Relaxed crystal structures

Cs12Ba6MnMo11O48 (P1), relaxed in r2SCAN+U:
{"group": "P1", "cell": {"a": 12.473, "b": 16.466, "c": 12.103, "alpha": 47.66, "beta": 59.53, "gamma": 78.61}, "sites": [["Ba", "1a", 0.985, 0.015, 0], ["Ba", "1a", 0.6548, 0.3499, 0.001], ["Ba", "1a", 0.3224, 0.6834, -0.0001], ["Ba", "1a", 0.529, 0.9759, 0.0041], ["Ba", "1a", 0.1906, 0.3121, 0.002], ["Ba", "1a", 0.8584, 0.6494, -0.0002], ["Cs", "1a", 0.0669, 0.9284, 0.4094], ["Cs", "1a", 0.7344, 0.2614, 0.4107], ["Cs", "1a", 0.4044, 0.5965, 0.408], ["Cs", "1a", 0.5719, 0.9229, 0.4071], ["Cs", "1a", 0.2367, 0.2586, 0.4114], ["Cs", "1a", 0.8994, 0.598, 0.4041], ["Cs", "1a", 0.9408, 0.0681, 0.5963], ["Cs", "1a", 0.277, 0.7369, 0.5899], ["Cs", "1a", 0.6078, 0.4034, 0.5933], ["Cs", "1a", 0.4465, 0.0675, 0.5901], ["Cs", "1a", 0.7782, 0.7337, 0.5919], ["Cs", "1a", 0.1117, 0.4029, 0.5903], ["Mn", "1a", 0.7108, 0.8015, 0.1889], ["Mo", "1a", 0.3782, 0.1325, 0.1919], ["Mo", "1a", 0.0443, 0.4675, 0.1901], ["Mo", "1a", 0.2067, 0.8046, 0.1893], ["Mo", "1a", 0.874, 0.1369, 0.1907], ["Mo", "1a", 0.541, 0.4719, 0.1912], ["Mo", "1a", 0.3048, 0.1898, 0.8135], ["Mo", "1a", 0.9714, 0.5259, 0.8116], ["Mo", "1a", 0.6381, 0.8583, 0.8087], ["Mo", "1a", 0.8017, 0.1984, 0.8085], ["Mo", "1a", 0.467, 0.5287, 0.812], ["Mo", "1a", 0.1357, 0.8632, 0.8079], ["O", "1a", 0.762, 0.9088, 0.9814], ["O", "1a", 0.4305, 0.2484, 0.9698], ["O", "1a", 0.0981, 0.582, 0.9671], ["O", "1a", 0.3027, 0.8743, 0.9673], ["O", "1a", 0.9719, 0.2092, 0.9678], ["O", "1a", 0.6367, 0.5427, 0.9687], ["O", "1a", 0.207, 0.122, 0.0346], ["O", "1a", 0.873, 0.4552, 0.034], ["O", "1a", 0.5368, 0.7853, 0.0314], ["O", "1a", 0.7491, 0.0848, 0.031], ["O", "1a", 0.4128, 0.4136, 0.035], ["O", "1a", 0.0829, 0.7467, 0.0301], ["O", "1a", 0.7896, 0.8208, 0.2476], ["O", "1a", 0.4642, 0.1563, 0.2512], ["O", "1a", 0.1314, 0.4905, 0.249], ["O", "1a", 0.2873, 0.8348, 0.2478], ["O", "1a", 0.953, 0.1644, 0.2533], ["O", "1a", 0.6211, 0.5031, 0.2491], ["O", "1a", 0.2243, 0.159, 0.7555], ["O", "1a", 0.892, 0.4975, 0.7503], ["O", "1a", 0.5609, 0.8327, 0.7425], ["O", "1a", 0.7157, 0.1723, 0.7513], ["O", "1a", 0.3822, 0.5056, 0.7507], ["O", "1a", 0.0502, 0.8406, 0.7468], ["O", "1a", 0.5587, 0.7983, 0.2919], ["O", "1a", 0.2143, 0.1276, 0.3053], ["O", "1a", 0.8811, 0.4659, 0.3007], ["O", "1a", 0.0583, 0.846, 0.2333], ["O", "1a", 0.7269, 0.1798, 0.234], ["O", "1a", 0.3928, 0.5129, 0.2358], ["O", "1a", 0.4513, 0.1457, 0.7734], ["O", "1a", 0.1186, 0.483, 0.7691], ["O", "1a", 0.7851, 0.8149, 0.7679], ["O", "1a", 0.9651, 0.2011, 0.6975], ["O", "1a", 0.6307, 0.5316, 0.7024], ["O", "1a", 0.2995, 0.868, 0.695], ["O", "1a", 0.7309, 0.6837, 0.2304], ["O", "1a", 0.4008, 0.0059, 0.2342], ["O", "1a", 0.0632, 0.3396, 0.2362], ["O", "1a", 0.1839, 0.6595, 0.3026], ["O", "1a", 0.8507, 0.992, 0.301], ["O", "1a", 0.5191, 0.3267, 0.3038], ["O", "1a", 0.3297, 0.3356, 0.6973], ["O", "1a", 0.9951, 0.6711, 0.6992], ["O", "1a", 0.6625, 0.0026, 0.7005], ["O", "1a", 0.7805, 0.3262, 0.7623], ["O", "1a", 0.4459, 0.656, 0.7672], ["O", "1a", 0.1131, 0.9895, 0.766]]}

Cs12Ba6MnMo11O48 (P1), relaxed in r2SCAN+U:
{"group": "P1", "cell": {"a": 12.299, "b": 16.427, "c": 12.282, "alpha": 47.55, "beta": 59.85, "gamma": 79.17}, "sites": [["Ba", "1a", 0.983, 0.991, 0], ["Ba", "1a", 0.492, 0.993, -0.0047], ["Ba", "1a", 0.1542, 0.3271, -0.0015], ["Ba", "1a", 0.6565, 0.3255, -0.003], ["Ba", "1a", 0.3229, 0.6622, -0.0035], ["Ba", "1a", 0.8194, 0.6645, -0.0034], ["Cs", "1a", 0.0738, 0.9243, 0.4034], ["Cs", "1a", 0.7401, 0.259, 0.4024], ["Cs", "1a", 0.4129, 0.596, 0.4014], ["Cs", "1a", 0.5749, 0.9227, 0.4001], ["Cs", "1a", 0.2396, 0.258, 0.404], ["Cs", "1a", 0.9051, 0.5949, 0.3986], ["Cs", "1a", 0.9417, 0.0613, 0.5964], ["Cs", "1a", 0.2777, 0.7293, 0.5931], ["Cs", "1a", 0.6106, 0.3969, 0.5915], ["Cs", "1a", 0.4456, 0.0642, 0.5886], ["Cs", "1a", 0.7784, 0.7295, 0.5899], ["Cs", "1a", 0.1137, 0.3984, 0.5899], ["Mn", "1a", 0.717, 0.8008, 0.1864], ["Mo", "1a", 0.2151, 0.7987, 0.1883], ["Mo", "1a", 0.8796, 0.1315, 0.1901], ["Mo", "1a", 0.3817, 0.1314, 0.1878], ["Mo", "1a", 0.0467, 0.4669, 0.1884], ["Mo", "1a", 0.5474, 0.4675, 0.1869], ["Mo", "1a", 0.3072, 0.1868, 0.8088], ["Mo", "1a", 0.8078, 0.1926, 0.8027], ["Mo", "1a", 0.4742, 0.5212, 0.8076], ["Mo", "1a", 0.9745, 0.5226, 0.8067], ["Mo", "1a", 0.6395, 0.8567, 0.802], ["Mo", "1a", 0.1418, 0.856, 0.8047], ["O", "1a", 0.8239, 0.8986, 0.98], ["O", "1a", 0.3308, 0.9009, 0.9661], ["O", "1a", 0.9935, 0.2382, 0.9682], ["O", "1a", 0.4971, 0.2368, 0.966], ["O", "1a", 0.1632, 0.5703, 0.9668], ["O", "1a", 0.6607, 0.5738, 0.9647], ["O", "1a", 0.256, 0.0823, 0.0296], ["O", "1a", 0.751, 0.0937, 0.0248], ["O", "1a", 0.4195, 0.4155, 0.0295], ["O", "1a", 0.9212, 0.417, 0.0282], ["O", "1a", 0.5783, 0.7498, 0.0253], ["O", "1a", 0.0903, 0.7512, 0.0256], ["O", "1a", 0.7691, 0.8056, 0.2822], ["O", "1a", 0.2742, 0.8063, 0.287], ["O", "1a", 0.9375, 0.1368, 0.2917], ["O", "1a", 0.438, 0.1385, 0.2889], ["O", "1a", 0.1039, 0.4735, 0.2892], ["O", "1a", 0.6044, 0.4752, 0.2873], ["O", "1a", 0.2112, 0.1572, 0.7643], ["O", "1a", 0.7136, 0.1613, 0.7577], ["O", "1a", 0.3808, 0.4936, 0.7583], ["O", "1a", 0.8805, 0.4945, 0.7586], ["O", "1a", 0.5501, 0.8324, 0.7456], ["O", "1a", 0.0468, 0.8271, 0.7585], ["O", "1a", 0.5719, 0.826, 0.2309], ["O", "1a", 0.0591, 0.8281, 0.2356], ["O", "1a", 0.7231, 0.1592, 0.241], ["O", "1a", 0.2249, 0.1588, 0.2371], ["O", "1a", 0.8911, 0.4972, 0.2348], ["O", "1a", 0.3898, 0.4929, 0.2378], ["O", "1a", 0.4689, 0.1813, 0.7048], ["O", "1a", 0.9679, 0.1809, 0.7074], ["O", "1a", 0.636, 0.5148, 0.7065], ["O", "1a", 0.1365, 0.5173, 0.7039], ["O", "1a", 0.8016, 0.8485, 0.7063], ["O", "1a", 0.3035, 0.8511, 0.7006], ["O", "1a", 0.711, 0.6753, 0.2491], ["O", "1a", 0.2103, 0.6625, 0.259], ["O", "1a", 0.8777, -0.0031, 0.2547], ["O", "1a", 0.3811, -0.0039, 0.2548], ["O", "1a", 0.0425, 0.3308, 0.2582], ["O", "1a", 0.5478, 0.3328, 0.2523], ["O", "1a", 0.3043, 0.3222, 0.7415], ["O", "1a", 0.8083, 0.3304, 0.7267], ["O", "1a", 0.4716, 0.6562, 0.7414], ["O", "1a", 0.9708, 0.6575, 0.7409], ["O", "1a", 0.6386, -0.0084, 0.7366], ["O", "1a", 0.1366, -0.0091, 0.7389]]}
